Relaxed structures: P21/c La2Si2O7(001) on P-3m1 CaZn2P2(0001)

2 cells of La2Si2O7(001) on 7 of CaZn2P2(0001), with [1-10] along [5-4-10]; the film is strained by +4.9% and −2.4% in the plane and −1.2% along its normal. The learned potential PET-MAD placed the film on the substrate, for up to three pairs of terminations. DFT then relaxed up to 6 Å on each side of the interface, with the rest of the substrate held and the rest of the film rigid, and the same atoms of each slab alone.

The strained slab of P21/c La2Si2O7(001) alone (24 La, 84 O and 24 Si atoms), relaxed in r2SCAN+rVV10:
132
Lattice="-2.0019 10.402 0 -8.0074 -6.9347 0 0 0 33.6" pbc="T T F"
O -2.842 6.017 6.787
O -6.238 -2.306 6.983
O -5.303 6.397 7.736
La -4.097 -2.041 7.787
La -8.927 -0.342 7.758
Si -3.906 5.611 7.941
Si -7.045 -2.982 8.232
O -4.093 4.05 8.24
O -7.028 -4.574 8.347
O -8.492 -2.316 8.416
La -7.945 -6.361 9.246
O -2.149 -1.522 9.246
O -1.985 1.837 9.183
O -7.025 3.592 9.187
O -7.083 0.256 9.302
La -4.959 2.324 9.255
O -3.15 6.317 9.296
O -9.596 1.439 9.427
O -6.067 -2.355 9.491
O -4.564 -0.265 9.505
Si -3.079 7.838 9.884
Si -6.044 -0.788 9.985
Si -2.05 2.263 10.727
Si -7.067 4.008 10.733
O -3.588 2.088 11.243
O -1.45 3.708 11.183
O -6.467 5.465 11.166
O -8.603 3.814 11.253
La -3.092 -0.673 11.543
La -8.135 1.067 11.543
O -1.19 1.051 11.453
O -6.197 2.808 11.457
O -3.224 7.962 11.488
O -6.225 -0.64 11.569
O -4.2 -2.552 12.464
O -1.201 6.112 12.462
Si -1.413 4.508 12.609
Si -6.418 6.248 12.609
La -7.698 -5.934 13.372
La -4.695 2.734 13.372
O -5.788 -4.387 13.457
O -2.785 4.281 13.457
O -8.225 -3.026 13.554
O -4.051 0.346 13.623
O -9.056 2.08 13.623
O -5.222 5.643 13.554
O -1.771 -0.898 13.726
O -6.776 0.836 13.726
La -6.238 -1.577 13.818
La -3.235 7.092 13.818
Si -2.716 0.136 14.546
Si -7.721 1.87 14.546
O -1.899 1.533 14.641
O -6.903 3.267 14.641
O -7.128 -5.309 15.631
O -4.125 3.359 15.631
La -1.622 3.644 15.637
La -6.627 5.378 15.637
O -5.04 -2.459 15.784
O -2.038 6.21 15.784
O -7.567 -1.418 16.038
O -3.145 -0.494 15.989
O -8.15 1.239 15.989
O -4.564 7.251 16.038
Si -3.616 -1.981 16.454
Si -8.621 -0.247 16.454
Si -7.409 -5.336 17.221
Si -4.406 3.333 17.221
O -8.463 -4.166 17.637
O -5.46 4.502 17.637
O -4.874 1.845 17.686
O -9.879 3.579 17.686
O -5.985 -4.858 17.891
O -2.982 3.81 17.891
La -6.399 -2.295 18.039
O -3.898 -2.005 18.044
O -8.903 -0.271 18.044
La -3.396 6.374 18.039
O -6.127 -0.18 19.033
O -3.124 8.488 19.033
Si -5.306 1.214 19.129
Si -2.303 9.883 19.129
O -1.244 0.517 19.947
O -6.249 2.251 19.947
La -1.787 2.925 19.859
La -6.791 4.659 19.859
O -7.807 -2.558 20.12
O -3.97 1.005 20.052
O -8.975 2.739 20.052
O -4.804 6.111 20.12
O -5.24 -2.926 20.218
O -2.237 5.743 20.218
La -3.33 -1.384 20.306
La -8.334 0.349 20.306
Si -6.614 -3.191 21.043
Si -3.611 5.478 21.043
O -6.79 -4.799 21.151
O -3.787 3.869 21.151
La -7.906 -6.662 22.139
La -4.904 2.006 22.139
O -1.781 2.036 22.143
O -6.785 3.77 22.143
O -1.826 -1.465 22.208
O -6.831 0.269 22.208
O -4.433 -0.761 22.409
O -9.438 0.973 22.409
O -6.577 -2.399 22.476
O -3.574 6.269 22.476
Si -5.971 -0.95 22.923
Si -2.968 7.718 22.923
Si -1.962 2.132 23.736
Si -6.966 3.865 23.736
O -3.44 1.573 24.189
O -8.444 3.307 24.189
O -1.974 3.667 24.312
O -6.978 5.401 24.312
La -3.077 -1.007 24.418
La -8.082 0.727 24.418
O -0.884 1.099 24.372
O -5.889 2.833 24.372
O -6.027 -0.544 24.468
O -3.024 8.124 24.468
O -3.975 -2.747 25.356
O -8.979 -1.014 25.356
O -7.656 -3.324 25.601
Si -1.077 4.349 25.613
O -4.653 5.344 25.601
Si -6.082 6.083 25.613
La -7.017 -5.316 25.906
La -4.014 3.352 25.906
O -2.023 3.838 26.824
O -7.028 5.571 26.824

The interface (28 Ca, 24 La, 84 O, 56 P, 24 Si and 56 Zn atoms), relaxed in r2SCAN+rVV10:
272
Lattice="-2.0019 10.402 0 -8.0074 -6.9347 0 0 0 60.48" pbc="T T F"
Zn -8.009 -2.311 6.697
Zn -4.005 -2.311 6.697
Zn -6.007 1.157 6.697
Zn -2.003 1.157 6.697
Zn -8.009 4.624 6.697
Zn -4.005 4.624 6.697
Zn -2.003 8.091 6.697
P -8.01 -4.623 7.053
P -6.008 -1.156 7.053
P -2.005 -1.156 7.053
P -8.01 2.311 7.053
P -4.006 2.312 7.053
P -6.008 5.779 7.053
P -2.005 5.779 7.053
Ca -6.006 -3.468 8.966
Ca -8.008 0 8.966
Ca -4.005 0 8.966
Ca -0.001 0 8.966
Ca -6.006 3.467 8.966
Ca -2.003 3.467 8.966
Ca -4.005 6.935 8.966
P -8.008 -2.312 10.736
P -4.004 -2.312 10.736
P -6.006 1.155 10.736
P -2.002 1.155 10.736
P -8.008 4.622 10.736
P -4.004 4.622 10.736
P -2.002 8.09 10.736
Zn -8.007 -4.623 11.433
Zn -6.006 -1.156 11.433
Zn -2.002 -1.156 11.433
Zn -8.007 2.311 11.433
Zn -4.004 2.312 11.433
Zn -6.006 5.779 11.433
Zn -2.002 5.779 11.433
Zn -8.007 -2.312 13.241
Zn -4.004 -2.312 13.241
Zn -6.006 1.156 13.241
Zn -2.002 1.156 13.241
Zn -8.007 4.623 13.241
Zn -4.004 4.623 13.241
Zn -2.002 8.09 13.241
P -8.007 -4.623 13.945
P -6.006 -1.156 13.945
P -2.002 -1.156 13.945
P -8.007 2.311 13.945
P -4.004 2.312 13.945
P -6.006 5.779 13.945
P -2.002 5.779 13.945
Ca -6.006 -3.467 15.732
Ca -8.007 0 15.732
Ca -4.004 0 15.732
Ca 0 0 15.732
Ca -6.006 3.467 15.732
Ca -2.002 3.467 15.732
Ca -4.004 6.935 15.732
P -8.007 -2.312 17.518
P -4.004 -2.312 17.518
P -6.006 1.156 17.518
P -2.002 1.156 17.518
P -8.007 4.623 17.518
P -4.004 4.623 17.518
P -2.002 8.09 17.518
Zn -8.007 -4.623 18.223
Zn -6.006 -1.156 18.223
Zn -2.002 -1.156 18.223
Zn -8.007 2.311 18.223
Zn -4.004 2.312 18.223
Zn -6.006 5.779 18.223
Zn -2.002 5.779 18.223
Zn -8.007 -2.312 20.031
Zn -4.004 -2.312 20.031
Zn -6.006 1.156 20.031
Zn -2.002 1.156 20.031
Zn -8.007 4.623 20.031
Zn -4.004 4.623 20.031
Zn -2.002 8.09 20.031
P -8.007 -4.623 20.735
P -6.006 -1.156 20.735
P -2.002 -1.156 20.735
P -8.007 2.311 20.735
P -4.004 2.312 20.735
P -6.006 5.779 20.735
P -2.002 5.779 20.735
Ca -6.006 -3.467 22.522
Ca -8.007 0 22.522
Ca -4.004 0 22.522
Ca 0 0 22.522
Ca -6.006 3.467 22.522
Ca -2.002 3.467 22.522
Ca -4.004 6.935 22.522
P -8.007 -2.312 24.309
P -4.004 -2.312 24.309
P -6.006 1.156 24.309
P -2.002 1.156 24.309
P -8.007 4.623 24.309
P -4.004 4.623 24.309
P -2.002 8.09 24.309
Zn -8.007 -4.623 25.013
Zn -6.006 -1.156 25.013
Zn -2.002 -1.156 25.013
Zn -8.007 2.311 25.013
Zn -4.004 2.312 25.013
Zn -6.006 5.779 25.013
Zn -2.002 5.779 25.013
Zn -8.007 -2.312 26.821
Zn -4.004 -2.312 26.821
Zn -6.006 1.156 26.821
Zn -2.002 1.156 26.821
Zn -8.007 4.623 26.821
Zn -4.004 4.623 26.821
Zn -2.002 8.09 26.821
P -8.007 -4.626 27.528
P -6.013 -1.16 27.506
P -1.997 -1.163 27.533
P -8.007 2.323 27.531
P -3.998 2.315 27.501
P -6.016 5.779 27.536
P -1.999 5.773 27.522
Ca -7.982 -6.905 29.324
Ca -6.064 -3.446 29.341
Ca -8.008 0.021 29.305
Ca -4.063 0.023 29.272
Ca -2.013 3.444 29.342
Ca -5.945 3.463 29.278
Ca -3.988 6.865 29.278
P -2.025 1.063 31.005
P -6.029 1.284 31.003
P -4.045 -2.373 31.087
P -8.005 -2.255 31.077
Zn -2.05 -1.253 31.32
P -3.96 4.511 31.319
P -2.006 8.099 31.363
Zn -5.923 5.688 31.495
Zn -6.102 -0.934 31.64
Zn -7.995 2.354 31.644
P -8.061 4.707 31.614
Zn -1.996 5.758 31.627
Zn -8.187 -4.491 31.815
Zn -4.007 2.117 32.012
O -5.764 -0.768 33.548
O -1.138 2.669 33.542
O -3.82 1.14 33.826
La -5.454 -3.034 33.935
La -1.601 0.435 34.116
Si -4.627 -0.112 34.485
O -3.517 -1.333 34.715
O -7.367 -2.68 34.819
Si -8.461 -3.818 34.965
O -7.837 -5.273 35.411
O -5.263 0.264 35.919
O -1.653 3.558 35.95
O -6.709 6.317 35.871
O -2.814 9.521 35.907
La -8.126 3.598 36.09
La -4.179 7.224 36.078
O -7.836 1.266 36.199
O -3.986 4.884 36.217
O -1.929 6.312 36.346
O -5.887 2.796 36.554
Si -6.287 1.229 36.723
Si -2.416 4.797 36.658
Si -4.952 -4.038 37.489
Si -0.915 -0.649 37.522
O -5.968 -2.854 37.926
O -1.907 0.57 37.931
O -7.446 4.897 37.977
O -9.414 3.015 38.09
O -5.466 6.579 38.115
O -3.436 8.317 38.07
La -8.842 0.318 38.277
O -6.381 0.773 38.272
La -4.83 3.918 38.319
O -2.413 4.543 38.264
O -7.865 -1.52 39.346
O -3.827 1.972 39.27
Si -6.553 -2.455 39.409
Si -2.542 1.005 39.395
La -8.625 4.192 40.142
La -4.621 7.66 40.142
O -7.007 -3.782 40.228
O -3.003 -0.315 40.228
O -5.401 -1.745 40.325
O -1.397 1.723 40.325
O -6.235 3.556 40.393
O -2.231 7.023 40.393
O -8.021 1.441 40.496
O -4.017 4.909 40.496
La -5.663 0.7 40.588
La -1.659 4.168 40.588
Si -9.389 1.14 41.316
Si -5.385 4.607 41.316
O -6.186 6.013 41.411
O -2.183 9.481 41.411
O -6.879 -5.404 42.401
La -5.874 -3.093 42.408
O -2.875 -1.936 42.401
La -1.871 0.374 42.408
O -8.304 -2.171 42.554
O -4.3 1.297 42.554
O -6.465 -0.371 42.808
O -9.057 0.452 42.759
O -2.461 3.096 42.808
O -5.054 3.92 42.759
Si -8.006 -0.699 43.225
Si -4.002 2.769 43.225
Si -6.997 -5.661 43.991
Si -2.993 -2.193 43.991
O -4.533 -2.522 44.408
O -0.529 0.946 44.408
O -7.944 3.592 44.456
O -3.941 7.059 44.456
O -6.698 -4.189 44.662
O -2.694 -0.721 44.662
O -8.126 -0.955 44.814
La -5.122 0.202 44.809
O -4.122 2.513 44.814
La -1.118 3.669 44.809
O -6.816 1.495 45.803
O -2.813 4.962 45.803
Si -7.614 2.903 45.899
Si -3.61 6.37 45.899
La -5.334 -3.596 46.63
La -1.33 -0.128 46.63
O -8.983 2.605 46.718
O -4.979 6.072 46.718
O -6.765 3.955 46.822
O -2.761 7.423 46.822
O -5.598 -1.149 46.891
O -1.594 2.319 46.891
O -7.999 -2.577 46.988
O -3.996 0.89 46.988
La -8.379 -0.152 47.076
La -4.375 3.315 47.076
Si -8.457 -3.899 47.813
Si -4.453 -0.432 47.813
O -7.151 -4.856 47.921
O -3.148 -1.389 47.921
La -8.189 3.665 48.935
La -4.185 7.133 48.935
O -4.621 -3.769 48.963
O -0.617 -0.302 48.963
O -7.564 0.977 49.094
O -3.561 4.444 49.094
O -5.556 2.616 49.175
O -1.552 6.083 49.175
O -5.077 -0.031 49.277
O -1.073 3.437 49.277
Si -6.067 1.173 49.715
Si -2.064 4.641 49.715
Si -6.674 6.258 50.548
Si -2.671 9.726 50.548
O -7.115 4.707 50.752
O -3.111 8.174 50.752
O -9.105 2.709 51.001
O -5.101 6.176 51.001
La -8.844 0.365 51.08
La -4.84 3.832 51.08
O -5.558 -3.042 51.334
O -1.554 0.426 51.334
O -6.259 1.291 51.327
O -2.255 4.758 51.327
O -7.41 -1.246 52.163
O -3.406 2.221 52.163
Si -6.538 -2.625 52.559
Si -2.534 0.843 52.559
O -7.556 -3.808 52.89
O -3.553 -0.341 52.89
La -5.59 0.069 53.269
La -1.586 3.536 53.269
O -5.705 -2.049 53.818
O -1.701 1.418 53.818

The strained slab of P21/c La2Si2O7(001) alone (24 La, 84 O and 24 Si atoms), relaxed in r2SCAN+rVV10:
132
Lattice="-2.0019 10.402 0 -8.0074 -6.9347 0 0 0 33.6" pbc="T T F"
O -5.757 -0.894 6.589
O -3.505 0.653 6.981
La -5.845 -3.014 7.232
Si -4.637 -0.333 7.589
O -7.833 -4.699 7.697
O -3.881 -1.716 8.135
La -2.113 1.27 8.506
O -7.17 -2.412 8.843
O -5.233 0.469 8.907
O -1.634 3.649 8.991
Si -8.018 -3.743 9.058
O -0.85 -0.617 9.121
O -6.9 6.095 9.065
La -4.299 7.207 9.223
O -7.903 1.352 9.34
La -8.301 3.772 9.327
O -3.994 4.839 9.313
O -5.971 2.908 9.646
O -1.989 6.355 9.554
Si -6.33 1.327 9.78
Si -2.454 4.834 9.817
O -7.834 -4.832 10.209
Si -4.971 -4.125 10.693
Si -0.956 -0.648 10.751
O -2.036 0.558 11.091
O -5.857 -2.874 11.169
O -5.441 6.505 11.225
O -3.531 8.323 11.197
O -6.348 0.848 11.343
O -7.372 4.818 11.289
La -8.798 0.347 11.414
O -9.478 2.946 11.363
O -2.436 4.453 11.39
La -4.906 3.903 11.477
O -7.865 -1.528 12.471
O -3.864 1.983 12.471
Si -6.559 -2.474 12.579
Si -2.588 1.018 12.599
La -8.646 4.187 13.314
La -4.643 7.654 13.314
O -7.029 -3.788 13.399
O -3.025 -0.32 13.399
O -5.423 -1.75 13.496
O -1.419 1.717 13.496
O -6.257 3.55 13.565
O -2.253 7.017 13.565
O -8.043 1.436 13.668
O -4.039 4.903 13.668
La -5.685 0.695 13.76
La -1.681 4.162 13.76
Si -9.411 1.134 14.488
Si -5.407 4.601 14.488
O -6.208 6.008 14.583
O -2.204 9.475 14.583
O -6.901 -5.409 15.573
La -5.896 -3.099 15.58
O -2.897 -1.942 15.573
La -1.892 0.368 15.58
O -8.326 -2.176 15.726
O -4.322 1.291 15.726
O -9.079 0.447 15.931
O -5.075 3.914 15.931
O -6.487 -0.377 15.98
O -2.483 3.091 15.98
Si -8.027 -0.704 16.396
Si -4.024 2.763 16.396
Si -7.018 -5.666 17.163
Si -3.014 -2.199 17.163
O -4.554 -2.527 17.58
O -0.551 0.94 17.58
O -7.966 3.587 17.628
O -3.962 7.054 17.628
O -6.72 -4.194 17.834
O -2.716 -0.727 17.834
O -8.148 -0.96 17.986
La -5.143 0.196 17.981
O -4.144 2.507 17.986
La -1.139 3.664 17.981
O -6.838 1.489 18.975
O -2.834 4.957 18.975
Si -7.636 2.897 19.071
Si -3.632 6.365 19.071
La -5.356 -3.601 19.802
La -1.352 -0.134 19.802
O -9.005 2.599 19.89
O -5.001 6.067 19.89
O -6.786 3.95 19.994
O -2.783 7.417 19.994
O -5.62 -1.154 20.062
O -1.616 2.313 20.062
O -8.021 -2.583 20.16
La -8.401 -0.158 20.248
O -4.017 0.885 20.16
La -4.397 3.31 20.248
Si -8.478 -3.905 20.985
Si -4.474 -0.438 20.985
O -7.173 -4.862 21.093
O -3.169 -1.394 21.093
O -4.642 -3.774 22.134
O -0.639 -0.307 22.134
La -8.211 3.66 22.107
La -4.207 7.127 22.107
O -7.586 0.972 22.265
O -5.578 2.61 22.347
O -3.582 4.439 22.265
O -1.574 6.077 22.347
O -5.099 -0.036 22.449
O -1.095 3.431 22.449
Si -6.089 1.168 22.887
Si -2.086 4.635 22.887
Si -6.696 6.253 23.72
Si -2.692 9.72 23.72
O -7.137 4.702 23.924
O -3.133 8.169 23.924
O -9.127 2.703 24.173
O -5.123 6.17 24.173
La -8.866 0.359 24.252
La -4.862 3.827 24.252
O -5.58 -3.047 24.506
O -1.576 0.42 24.506
O -6.281 1.286 24.499
O -2.277 4.753 24.499
O -7.432 -1.252 25.335
O -3.428 2.216 25.335
Si -6.56 -2.63 25.731
Si -2.556 0.837 25.731
O -7.578 -3.814 26.062
O -3.574 -0.346 26.062
La -5.612 0.063 26.441
La -1.608 3.53 26.441
O -5.727 -2.055 26.99
O -1.723 1.413 26.99
